Relaxed crystal structures

Ho2Co2GeC (Immm), relaxed in r2SCAN:
{"group": "Immm", "cell": {"a": 3.85, "b": 6.118, "c": 8.447}, "sites": [["Ho", "4i", 0, 0, 0.3076], ["Co", "4g", 0, 0.2125, 0], ["Ge", "2b", 0, 0.5, 0.5], ["C", "2d", 0.5, 0, 0.5]]}

Co2(AsO4)Cl (P21/m), relaxed in r2SCAN:
{"group": "P2_1/m", "cell": {"a": 4.94, "b": 6.643, "c": 6.765, "beta": 90.89}, "sites": [["Co", "2a", 0, 0, 0], ["Co", "2e", 0.3485, 0.25, 0.2643], ["As", "2e", 0.4928, 0.25, 0.7608], ["O", "2e", 0.2439, 0.25, 0.9401], ["O", "2e", 0.3266, 0.25, 0.547], ["O", "4f", 0.3046, 0.5454, 0.2001], ["Cl", "2e", 0.8332, 0.25, 0.243]]}

Co2(AsO4)Cl (P4/nmm), relaxed in r2SCAN:
{"group": "P4/nmm", "origin": 2, "cell": {"a": 6.691, "c": 4.455}, "sites": [["Co", "4d", 0, 0, 0], ["As", "2b", 0.75, 0.25, 0.5], ["O", "8i", 0.25, 0.552, 0.2603], ["Cl", "2c", 0.25, 0.25, 0.7791]]}

Co2(AsO4)Cl (P21/m), relaxed in PBEsol:
{"group": "P2_1/m", "cell": {"a": 4.853, "b": 6.595, "c": 6.719, "beta": 92.04}, "sites": [["Co", "2a", 0, 0, 0], ["Co", "2e", 0.3294, 0.25, 0.2537], ["As", "2e", 0.4921, 0.25, 0.7524], ["O", "2e", 0.2424, 0.25, 0.9355], ["O", "2e", 0.3126, 0.25, 0.5361], ["O", "4f", 0.2932, 0.5445, 0.2092], ["Cl", "2e", 0.8159, 0.25, 0.2296]]}

CoTeO4 (P21/c), relaxed in r2SCAN:
{"group": "P2_1/c", "cell": {"a": 5.554, "b": 4.651, "c": 5.568, "beta": 112.53}, "sites": [["Co", "2a", 0, 0, 0], ["Te", "2d", 0.5, 0, 0.5], ["O", "4e", 0.1731, 0.1829, 0.3626], ["O", "4e", 0.3525, 0.7196, 0.6733]]}

SrCo3O6 (C2/m), relaxed in r2SCAN:
{"group": "C2/m", "cell": {"a": 4.867, "b": 8.43, "c": 5.976, "beta": 105.66}, "sites": [["Sr", "2a", 0, 0, 0], ["Co", "2d", 0, 0.5, 0.5], ["Co", "4h", 0, 0.1675, 0.5], ["O", "4i", 0.2218, 0, 0.6671], ["O", "8j", 0.2227, 0.3335, 0.6687]]}

SrCo3O6 (Cmcm), relaxed in r2SCAN:
{"group": "Cmcm", "cell": {"a": 8.427, "b": 4.866, "c": 11.503}, "sites": [["Sr", "4c", 0, 0.6659, 0.25], ["Co", "4a", 0, 0, 0], ["Co", "8e", 0.3325, 0, 0], ["O", "8f", 0, 0.3338, 0.0836], ["O", "16h", 0.3335, 0.3331, 0.0844]]}
